Relaxed structures from a DFT study of these cases:
- interstitial Si in Ni2Al3 (P-3m1)
- Si on Al's site in Ni2Al3 (P-3m1)
- Si on Ni's site in Ni2Al3 (P-3m1)

They can include metastable forms and reference structures, such as a clean host or a free molecule. Learned potentials proposed many of the starting structures, and made any amorphous part.

A periodic cell (Al108Ni72Si), relaxed in r2SCAN:
181
Lattice="0 0 14.5981 0 13.878 4.866 -12.0187 6.939 -4.866" pbc="T T T"
Al -8.017 4.629 -3.161
Al -9.974 5.758 -1.682
Ni -2.023 1.168 -0.731
Ni -8.012 4.626 -0.718
Ni -4.01 4.625 -0.713
Ni -10 8.104 -0.716
Ni -6.001 8.098 -0.709
Ni -8.006 11.571 -0.709
Ni -10.019 15.032 -0.713
Al -6.021 3.476 -0.007
Al -8.008 6.946 0.008
Al -4.003 6.936 0.001
Al -10.007 10.409 0.008
Al -6.002 10.413 0.008
Al -8.013 13.882 0.001
Ni -4.035 2.33 0.699
Ni -10.019 5.785 0.711
Ni -6.012 5.786 0.71
Ni -8.003 9.258 0.726
Ni -10.014 12.718 0.71
Al -2.172 1.254 1.716
Al -8.015 4.627 1.708
Al -4.009 4.635 1.709
Al 0 4.621 1.705
Al -10.016 8.095 1.712
Al -6.006 8.096 1.715
Al -2.004 8.091 1.71
Al -8.011 11.568 1.715
Al -4.026 11.554 1.701
Al -10.009 15.027 1.709
Al -6.014 15.036 1.71
Si 0 0 1.983
Al -4.063 2.346 3.179
Al 0 2.361 3.184
Al -10.017 5.783 3.153
Al -6.013 5.784 3.155
Al -2.005 5.78 3.154
Al -4.001 9.245 3.156
Al -8.013 9.252 3.158
Al -10.017 12.717 3.155
Al -6.013 12.729 3.156
Al -8.016 16.191 3.154
Ni -2.018 1.165 4.15
Ni -8.014 4.627 4.15
Ni 0 4.627 4.148
Ni 0 11.542 4.135
Ni -4.013 4.632 4.157
Ni -10.015 8.096 4.154
Ni -6.007 8.098 4.156
Ni -2 8.093 4.153
Ni -8.01 11.566 4.156
Ni -4.009 11.563 4.16
Ni -10.014 15.026 4.157
Ni -6.01 15.039 4.153
Al 0 0 4.869
Al -6.017 3.474 4.874
Al -2.011 3.47 4.874
Al -8.011 6.939 4.868
Al -4.005 6.943 4.867
Al 0 6.925 4.859
Al -10.015 10.409 4.868
Al -6.013 10.407 4.872
Al -2.006 10.415 4.856
Al -8.008 13.877 4.867
Al -4.002 13.872 4.856
Al -10.019 17.34 4.874
Ni -4.016 2.319 5.592
Ni 0 2.309 5.577
Ni -10.011 5.78 5.573
Ni -6.008 5.784 5.58
Ni -2.005 5.779 5.576
Ni 0 9.219 5.565
Ni -8.014 9.251 5.577
Ni -4.001 9.261 5.578
Ni -10.013 12.722 5.58
Ni -5.998 12.722 5.578
Ni -1.858 12.805 5.616
Ni -8.017 16.191 5.576
Al -2.003 1.156 6.578
Al -7.993 4.615 6.567
Al -4.008 4.629 6.581
Al 0 4.624 6.574
Al -10.026 8.09 6.574
Al -6.005 8.097 6.576
Al -2.01 8.088 6.575
Al 0 11.37 6.582
Al -8.008 11.568 6.576
Al -4.002 11.568 6.571
Al -10.014 15.032 6.581
Al -6.019 15.033 6.575
Al -4.006 2.313 8.024
Al 0 2.311 8.019
Al -9.94 5.739 8.003
Al -6.006 5.79 8.023
Al -2.002 5.778 8.021
Al 0 9.186 8.045
Al -8.005 9.257 8.01
Al -4.003 9.252 8.02
Al -10.007 12.721 8.023
Al -6.008 12.725 8.02
Al -8.015 16.194 8.021
Al -2.045 12.697 8.05
Ni -2.004 1.157 9.02
Ni -8.01 4.624 9.026
Ni -4.009 4.627 9.022
Ni 0 4.624 9.016
Ni -9.995 8.107 9.001
Ni -6.008 8.1 9.019
Ni -2.005 8.087 9.023
Ni 0 11.548 9.016
Ni -8.008 11.564 9.019
Ni -4.007 11.565 9.015
Ni -10.016 15.032 9.022
Ni -6.017 15.037 9.023
Al 0 0 9.724
Al -6.006 3.468 9.738
Al -2.004 3.47 9.734
Al -8.017 6.933 9.722
Al -4.01 6.938 9.733
Al 0 6.93 9.74
Al -10.023 10.408 9.722
Al -5.997 10.415 9.725
Al -2 10.401 9.74
Al -8.016 13.875 9.733
Al -4.011 13.885 9.74
Al -10.015 17.346 9.734
Ni -4.005 2.312 10.443
Ni 0 2.319 10.439
Ni -6.02 5.783 10.444
Ni -2.005 5.783 10.446
Ni -7.984 9.269 10.431
Ni -4.002 9.252 10.442
Ni -10.021 12.712 10.444
Ni -6.007 12.725 10.442
Ni -1.999 12.724 10.443
Ni -8.014 16.189 10.446
Ni -10.161 5.866 10.482
Ni 0 9.241 10.458
Al -1.993 1.15 11.44
Al -4.01 4.629 11.442
Al 0 4.649 11.433
Al -6 8.094 11.441
Al -2.005 8.093 11.447
Al -9.846 8.193 11.448
Al -8.009 11.574 11.441
Al -4.004 11.566 11.44
Al 0 11.565 11.444
Al -10.015 15.03 11.442
Al -6.012 15.035 11.447
Al -4.014 2.318 12.876
Al 0 2.4 12.87
Al -6.011 5.786 12.886
Al -2.012 5.782 12.889
Al -7.956 9.285 12.911
Al -4.003 9.255 12.887
Al 0 9.253 12.89
Al -10.013 12.719 12.886
Al -6.005 12.723 12.887
Al -2.001 12.722 12.885
Al -8.017 16.184 12.889
Ni 0 4.629 13.892
Ni -2.002 8.093 13.888
Ni -4.004 11.566 13.882
Ni 0 11.564 13.886
Ni -6.011 15.037 13.888
Al 0 0 14.032
Al -1.996 3.469 14.588
Al 0 6.943 14.604
Al -2.003 10.407 14.6
Al -4.007 13.878 14.6
Al -10.013 17.354 14.588
Ni 0 2.145 15.348
Ni -1.998 5.773 15.31
Ni -4.005 9.25 15.312
Ni 0 9.253 15.309
Ni -6.011 12.724 15.312
Ni -2.008 12.719 15.305
Ni -8.018 16.2 15.31
Al 0 11.577 16.306
Al 0 9.243 17.742
Al -2.078 12.678 17.736

A periodic cell (Al107Ni72Si), relaxed in r2SCAN:
180
Lattice="0 0 14.5981 0 13.878 4.866 -12.0187 6.939 -4.866" pbc="T T T"
Al -8.022 4.631 -3.157
Al -10.013 8.097 -3.139
Al -10.018 5.784 -1.704
Ni -1.944 1.123 -0.704
Ni -8.014 4.627 -0.715
Ni -4.002 4.62 -0.711
Ni -10.016 8.096 -0.708
Ni -6.008 8.095 -0.712
Ni -8.013 11.566 -0.712
Ni -10.019 15.041 -0.711
Si 0 0 0
Al -6.006 3.468 -0.003
Al -1.997 3.459 0
Al -8.011 6.939 0.002
Al -4.004 6.936 0
Al -10.015 10.41 0.002
Al -6.009 10.409 0
Al -8.014 13.881 0
Al -10.022 17.358 0
Ni -3.996 2.307 0.71
Ni -10.015 5.782 0.714
Ni -6.008 5.78 0.71
Ni -8.012 9.252 0.713
Ni -10.017 12.724 0.71
Al -2.006 1.158 1.727
Al -8.011 4.625 1.71
Al -4.002 4.624 1.71
Al 0 4.615 1.709
Al -10.014 8.096 1.713
Al -6.008 8.096 1.712
Al -2.001 8.095 1.712
Al -8.012 11.566 1.712
Al -4.009 11.563 1.708
Al -10.015 15.039 1.71
Al -6.009 15.036 1.712
Al -4.009 2.315 3.158
Al 0 2.311 3.162
Al -10.014 5.782 3.153
Al -6.008 5.782 3.154
Al -2.001 5.783 3.154
Al -8.011 9.253 3.156
Al -4.002 9.254 3.156
Al -10.015 12.723 3.154
Al -6.006 12.724 3.156
Al -8.011 16.192 3.154
Ni -2.003 1.157 4.158
Ni -8.012 4.626 4.153
Ni -4.006 4.627 4.154
Ni 0 4.624 4.151
Ni -10.015 8.096 4.152
Ni -6.008 8.098 4.156
Ni -2 8.102 4.155
Ni -8.01 11.565 4.156
Ni -3.996 11.571 4.156
Ni 0 11.633 4.162
Ni -10.014 15.034 4.154
Ni -6.002 15.034 4.155
Al 0 0 4.873
Al -6.009 3.47 4.866
Al -2.004 3.471 4.868
Al -8.011 6.939 4.864
Al -4.004 6.942 4.866
Al 0 6.943 4.863
Al -10.015 10.409 4.864
Al -6.006 10.41 4.869
Al -1.997 10.419 4.866
Al -8.009 13.878 4.866
Al -3.994 13.878 4.866
Al -10.015 17.347 4.868
Ni -4.007 2.313 5.579
Ni 0 2.313 5.58
Ni -10.016 5.782 5.574
Ni -6.008 5.783 5.578
Ni -2.002 5.785 5.576
Ni -8.014 9.251 5.581
Ni -4.002 9.258 5.577
Ni 0 9.264 5.576
Ni -10.014 12.722 5.578
Ni -6.002 12.722 5.577
Ni -1.944 12.755 5.57
Ni -8.01 16.191 5.576
Al -2.004 1.157 6.579
Al -8.01 4.624 6.574
Al -4.007 4.627 6.578
Al 0 4.628 6.576
Al -10.018 8.094 6.57
Al -6.01 8.097 6.578
Al -2.004 8.1 6.576
Al -8.011 11.564 6.578
Al -3.997 11.57 6.575
Al 0 11.562 6.593
Al -10.015 15.033 6.578
Al -6.006 15.032 6.576
Al -4.008 2.314 8.022
Al 0 2.314 8.019
Al -10.013 5.781 8.005
Al -6.013 5.785 8.022
Al -2.004 5.784 8.02
Al -8.022 9.247 8.023
Al 0 9.249 8.024
Al -4.007 9.253 8.02
Al -10.015 12.717 8.022
Al -6.009 12.72 8.02
Al -2.001 12.723 8.028
Al -8.012 16.19 8.02
Ni -2.004 1.157 9.018
Ni -8.023 4.632 9.022
Ni -4.009 4.626 9.022
Ni 0 4.627 9.019
Ni -10.074 8.062 9.028
Ni -6.017 8.095 9.021
Ni -2.004 8.095 9.02
Ni -8.016 11.559 9.021
Ni -4.004 11.566 9.017
Ni 0 11.565 9.024
Ni -10.017 15.032 9.022
Ni -6.011 15.034 9.02
Al 0 0 9.725
Al -6.012 3.471 9.735
Al -2.004 3.47 9.73
Al -8.025 6.939 9.732
Al -4.01 6.939 9.732
Al 0 6.939 9.732
Al -10.022 10.398 9.732
Al -6.012 10.407 9.729
Al -2.004 10.408 9.734
Al -8.014 13.875 9.732
Al -4.008 13.878 9.734
Al -10.015 17.346 9.73
Ni -4.004 2.312 10.447
Ni 0 2.313 10.44
Ni -10.074 5.816 10.436
Ni -6.017 5.783 10.443
Ni -2.004 5.783 10.444
Ni -8.023 9.246 10.442
Ni -4.009 9.252 10.442
Ni 0 9.251 10.445
Ni -10.019 12.715 10.443
Ni -6.011 12.719 10.442
Ni -2.004 12.721 10.446
Ni -8.013 16.19 10.444
Al -2.001 1.155 11.436
Al -4.007 4.625 11.444
Al 0 4.629 11.44
Al -6.013 8.093 11.443
Al -2.004 8.094 11.444
Al -8.016 11.563 11.443
Al -4.008 11.564 11.442
Al 0 11.564 11.445
Al -10.017 15.034 11.444
Al -6.011 15.035 11.444
Al -3.997 2.308 12.889
Al 0 2.316 12.871
Al -6.01 5.781 12.886
Al -2.004 5.778 12.888
Al -8.01 9.254 12.89
Al -4.007 9.251 12.886
Al 0 9.25 12.888
Al -10.017 12.722 12.886
Al -6.011 12.721 12.886
Al -2.004 12.721 12.885
Al -8.016 16.193 12.888
Ni 0 4.614 13.888
Ni -2.002 8.093 13.888
Ni -4.007 11.565 13.885
Ni 0 11.565 13.884
Ni -6.011 15.037 13.888
Al 0 6.935 14.601
Al -2.004 10.407 14.597
Al -4.008 13.878 14.597
Ni 0 2.245 15.302
Ni -2 5.776 15.309
Ni -4.006 9.251 15.31
Ni 0 9.254 15.313
Ni -6.011 12.722 15.31
Ni -2.003 12.721 15.306
Ni -8.016 16.197 15.309
Al 0 11.567 16.302
Al -2.006 12.72 17.737
Al 0 9.263 17.755

A periodic cell (Al107Ni72Si), relaxed in r2SCAN:
180
Lattice="0 0 14.5981 0 13.878 4.866 -12.0187 6.939 -4.866" pbc="T T T"
Al -8.012 4.625 -3.155
Al -10.019 8.098 -3.143
Ni -1.998 1.16 -0.696
Ni -8.014 4.629 -0.712
Ni -4.007 4.626 -0.711
Ni -10.065 8.124 -0.736
Ni -6.013 8.096 -0.712
Ni -8.009 11.567 -0.713
Ni -10.017 15.032 -0.712
Al -6.01 3.47 0.001
Al -8.025 6.946 -0.014
Al -4.007 6.939 0.001
Al -10.002 10.417 0.008
Al -10.016 17.347 0.001
Ni -4.003 2.313 0.716
Ni -10.017 5.786 0.707
Ni -6.014 5.785 0.71
Ni -8.016 9.252 0.707
Ni -10.018 12.718 0.707
Al -1.999 1.159 1.723
Al -8.014 4.629 1.71
Al -4.01 4.628 1.71
Al 0 4.622 1.723
Al -10.015 8.095 1.703
Al -6.013 8.095 1.71
Al -2.004 8.097 1.711
Al -8.008 11.567 1.712
Al -4.005 11.566 1.711
Al -10.018 15.031 1.71
Al -6.008 15.035 1.711
Al -4.013 2.317 3.153
Si 0 2.313 3.17
Al -10.017 5.785 3.153
Al -6.013 5.784 3.154
Al -2.01 5.786 3.153
Al -8.016 9.252 3.153
Al -4.007 9.252 3.155
Al -10.017 12.719 3.153
Al -6.007 12.723 3.156
Al -8.013 16.191 3.155
Al -10.016 19.652 3.153
Ni -1.953 1.185 4.13
Ni 0 4.569 4.13
Ni -8.014 4.628 4.154
Ni -4.01 4.628 4.153
Ni -10.019 8.098 4.151
Ni -6.012 8.096 4.154
Ni -2.002 8.093 4.154
Ni -8.013 11.565 4.154
Ni -4.005 11.566 4.155
Ni 0 11.564 4.155
Ni -10.016 15.032 4.154
Ni -6.008 15.035 4.155
Al -6.011 3.47 4.864
Al -2.017 3.478 4.874
Al -8.015 6.94 4.866
Al -4.008 6.94 4.864
Al 0 6.924 4.852
Al -10.016 10.408 4.866
Al -6.01 10.408 4.866
Al -2.003 10.408 4.867
Al -8.013 13.878 4.866
Al -4.007 13.878 4.869
Al -10.015 17.346 4.864
Ni 0 2.313 5.534
Ni -4.002 2.313 5.573
Ni -10.016 5.785 5.578
Ni -6.011 5.783 5.578
Ni -2.001 5.779 5.573
Ni 0 9.246 5.576
Ni -8.015 9.252 5.578
Ni -4.006 9.252 5.577
Ni -10.017 12.72 5.578
Ni -6.011 12.721 5.578
Ni -2.001 12.724 5.582
Ni -8.013 16.191 5.577
Al -2.004 1.156 6.569
Al -8.014 4.627 6.577
Al -4.01 4.628 6.578
Al 0 4.627 6.569
Al -10.021 8.099 6.582
Al -6.011 8.096 6.577
Al -2.001 8.092 6.576
Al -8.014 11.564 6.578
Al -4.007 11.564 6.577
Al 0 11.561 6.576
Al -10.015 15.033 6.577
Al -6.011 15.034 6.577
Al -4.003 2.313 8.02
Al 0 2.313 8.014
Al -10.017 5.783 8.023
Al -6.011 5.784 8.022
Al -2.002 5.78 8.02
Al 0 9.248 8.02
Al -8.014 9.252 8.023
Al -4.006 9.252 8.021
Al -10.016 12.72 8.023
Al -6.009 12.722 8.02
Al -2.003 12.713 8.019
Al -8.013 16.192 8.021
Ni -1.999 1.159 9.017
Ni -8.014 4.627 9.021
Ni -4.006 4.626 9.02
Ni 0 4.622 9.017
Ni -10.021 8.099 9.036
Ni -6.011 8.096 9.021
Ni -2.003 8.093 9.02
Ni -8.012 11.565 9.021
Ni -4.005 11.568 9.02
Ni 0 11.56 9.019
Ni -10.016 15.033 9.021
Ni -6.006 15.035 9.02
Al 0 0.001 9.732
Al -6.009 3.469 9.732
Al -2.003 3.469 9.732
Al -8.012 6.939 9.735
Al -4.006 6.939 9.732
Al 0 6.936 9.732
Al -10.014 10.409 9.728
Al -6.009 10.409 9.733
Al -2.004 10.407 9.731
Al -8.011 13.878 9.733
Al -3.993 13.886 9.718
Al 0 13.862 9.74
Al -10.016 17.348 9.732
Ni -4.004 2.313 10.445
Ni 0 2.313 10.447
Ni -10.017 5.785 10.448
Ni -6.008 5.782 10.444
Ni -2.002 5.781 10.445
Ni -8.016 9.252 10.448
Ni -4.006 9.252 10.443
Ni 0 9.251 10.444
Ni -10.017 12.719 10.448
Ni -6.004 12.724 10.442
Ni -2.001 12.725 10.439
Ni -8.012 16.191 10.443
Al -1.998 1.16 11.448
Al -4.005 4.625 11.444
Al 0 4.62 11.448
Al -6.008 8.095 11.444
Al -2.003 8.094 11.444
Al -8.009 11.567 11.442
Al -4.005 11.568 11.442
Al 0 11.56 11.444
Al -10.015 15.036 11.444
Al -6.006 15.034 11.442
Al -4.005 2.313 12.889
Al 0 2.313 12.91
Al -6.01 5.783 12.887
Al -2.003 5.781 12.889
Al 0 9.25 12.888
Al -8.006 9.256 12.886
Al -4.006 9.253 12.887
Al -10.008 12.725 12.886
Al -6.006 12.723 12.886
Al -2.001 12.724 12.886
Al -8.012 16.191 12.887
Ni 0 4.62 13.902
Ni -2.003 8.094 13.887
Ni -4.004 11.567 13.886
Ni 0 11.565 13.886
Ni -6.007 15.035 13.886
Al -2.005 3.47 14.594
Al 0 6.94 14.601
Al -6.007 10.409 14.597
Al -2.003 10.409 14.598
Al -8.011 13.879 14.597
Al -4.004 13.879 14.598
Ni -2.002 5.78 15.314
Ni -4.007 9.252 15.309
Ni 0 9.254 15.31
Ni -6.008 12.722 15.31
Ni -2.002 12.724 15.311
Ni -8.013 16.191 15.309
Ni 0 2.313 15.388
Al 0 11.566 16.31
Al 0 9.251 17.753
Al -2.002 12.722 17.756
Al 0 13.876 19.46

A periodic cell (Al108Ni71Si), relaxed in r2SCAN:
180
Lattice="0 0 14.5981 0 13.878 4.866 -12.0187 6.939 -4.866" pbc="T T T"
Al -8.011 4.626 -3.158
Al -9.884 8.019 -3.113
Ni -4.057 4.655 -0.725
Ni -10.026 8.101 -0.73
Ni -6.011 8.101 -0.712
Ni -8.004 11.57 -0.712
Ni -10.012 15.03 -0.712
Ni -1.915 1.207 -0.648
Al -8.019 6.943 -0.012
Al -4.012 6.951 0.006
Al -10.01 10.411 0.009
Al -6.004 10.411 0.006
Al -8.008 13.881 0.006
Al -10.008 17.337 0.006
Ni -10.019 5.785 0.71
Ni -6.018 5.787 0.709
Ni -8.016 9.254 0.71
Ni -10.016 12.718 0.71
Al -8.017 4.63 1.711
Al -4.021 4.634 1.706
Al -10.014 8.094 1.707
Al -6.015 8.098 1.711
Al -2.003 8.097 1.708
Al -8.013 11.565 1.713
Al -4.013 11.561 1.709
Al -10.017 15.029 1.711
Al -6.016 15.03 1.709
Al 0 4.778 1.753
Al -4.033 2.342 3.163
Al 0 2.313 3.207
Al -10.017 5.786 3.157
Al -6.018 5.787 3.154
Al -2.041 5.791 3.163
Al -4.008 9.25 3.154
Al -8.016 9.252 3.157
Al -10.018 12.718 3.157
Al -6.013 12.719 3.153
Al -8.015 16.191 3.154
Al -10.027 19.623 3.163
Ni -1.993 1.162 4.136
Ni 0 4.614 4.136
Ni 0 11.507 4.141
Ni -8.017 4.628 4.155
Ni -4.015 4.631 4.154
Ni -10.016 8.096 4.152
Ni -6.014 8.098 4.155
Ni -2.007 8.091 4.154
Ni -8.014 11.564 4.156
Ni -4.005 11.568 4.151
Ni -10.015 15.03 4.155
Ni -6.006 15.034 4.151
Ni -8.018 18.503 4.154
Al -4.004 13.879 4.839
Al -6.014 3.472 4.872
Al -2.008 3.472 4.875
Al -8.012 6.938 4.862
Al -4.011 6.942 4.872
Al 0 6.931 4.854
Al -10.014 10.409 4.869
Al -6.009 10.409 4.865
Al -2.01 10.398 4.872
Al -8.012 13.878 4.865
Al -10.015 17.342 4.872
Al -6.022 17.347 4.872
Ni -4.003 2.315 5.576
Ni 0 2.313 5.594
Ni -10.014 5.785 5.587
Ni -6.009 5.782 5.578
Ni -2.003 5.779 5.576
Ni -8.014 9.249 5.587
Ni 0 9.242 5.575
Ni -4.008 9.251 5.578
Ni -10.019 12.722 5.587
Ni -6.006 12.723 5.573
Ni -2.006 12.721 5.577
Ni -8.014 16.19 5.578
Ni -4.008 16.189 5.577
Al -8.005 4.622 6.575
Al -4.005 4.626 6.579
Al 0 4.628 6.573
Al -9.997 8.085 6.576
Al -6.003 8.091 6.575
Al -2.002 8.09 6.577
Al 0 11.548 6.572
Al -8.005 11.569 6.574
Al -4.007 11.565 6.574
Al -10.016 15.042 6.575
Al -6.01 15.034 6.574
Al -2.135 14.958 6.619
Al -4.002 2.313 8.023
Al 0 2.313 8.011
Al -6.005 5.78 8.019
Al -2.001 5.779 8.023
Al 0 9.243 8.021
Al -7.986 9.258 8.019
Al -4.004 9.252 8.02
Al -9.997 12.742 8.019
Al -5.99 12.733 8.014
Al -1.992 12.684 8.029
Al -8.011 16.193 8.02
Ni -2.003 1.157 9.018
Ni -8.014 4.629 9.017
Ni -4.004 4.625 9.022
Ni 0 4.626 9.018
Ni -6.013 8.095 9.017
Ni -2.003 8.091 9.021
Ni -7.962 11.594 9.007
Ni -4.001 11.564 9.02
Ni 0 11.555 9.02
Ni -10.017 15.032 9.017
Ni -6.008 15.04 9.02
Ni -10.103 8.146 9.084
Al -9.903 10.473 9.628
Al -6.01 3.47 9.731
Al -2.005 3.47 9.735
Al -8.014 6.94 9.705
Al -4.007 6.939 9.731
Al 0 6.94 9.728
Al -5.996 10.408 9.738
Al -2.004 10.403 9.738
Al -8.007 13.89 9.738
Al -3.999 13.882 9.72
Al 0 13.872 9.741
Al -10.016 17.347 9.731
Ni 0 2.313 10.407
Ni -10.013 5.782 10.443
Ni -6.013 5.784 10.439
Ni -8.011 9.25 10.443
Ni -4.005 9.251 10.444
Ni 0 9.253 10.444
Ni -10.016 12.724 10.443
Ni -6.001 12.726 10.441
Ni -2 12.724 10.442
Ni -8.013 16.193 10.444
Ni -2 5.783 10.453
Al -4.014 4.63 11.44
Al 0 4.647 11.442
Al -6.009 8.095 11.44
Al -2.003 8.103 11.441
Al -7.998 11.573 11.438
Al -4.002 11.569 11.443
Al 0 11.566 11.445
Al -10.016 15.036 11.44
Al -6.004 15.037 11.443
Al -2.005 15.033 11.439
Al 0 2.313 12.744
Al -6.029 5.794 12.88
Al -2.021 5.803 12.885
Al -7.986 9.281 12.895
Al -4.007 9.254 12.886
Al 0 9.257 12.885
Al -9.978 12.73 12.895
Al -6.001 12.726 12.887
Al -2.002 12.725 12.889
Al -8.011 16.189 12.886
Al -10.007 19.634 12.885
Ni 0 4.525 13.95
Ni -2.001 8.093 13.883
Ni -4.002 11.567 13.887
Ni 0 11.567 13.888
Ni -6.005 15.037 13.887
Al -2.116 3.534 14.494
Al 0 6.937 14.571
Al -2.003 10.408 14.597
Al -4.007 13.877 14.594
Al 0 13.876 14.601
Si 0 2.313 15.236
Ni -2.002 5.785 15.31
Ni 0 9.248 15.305
Ni -4.006 9.254 15.31
Ni -6.01 12.721 15.31
Ni -2.005 12.724 15.319
Ni -8.011 16.19 15.31
Ni -4.005 16.188 15.319
Al 0 11.556 16.306
Al -2.022 15.024 16.309
Al 0 9.23 17.746
Al -2.012 12.695 17.751
Al -4.033 16.197 17.751
Al 0 13.748 19.36
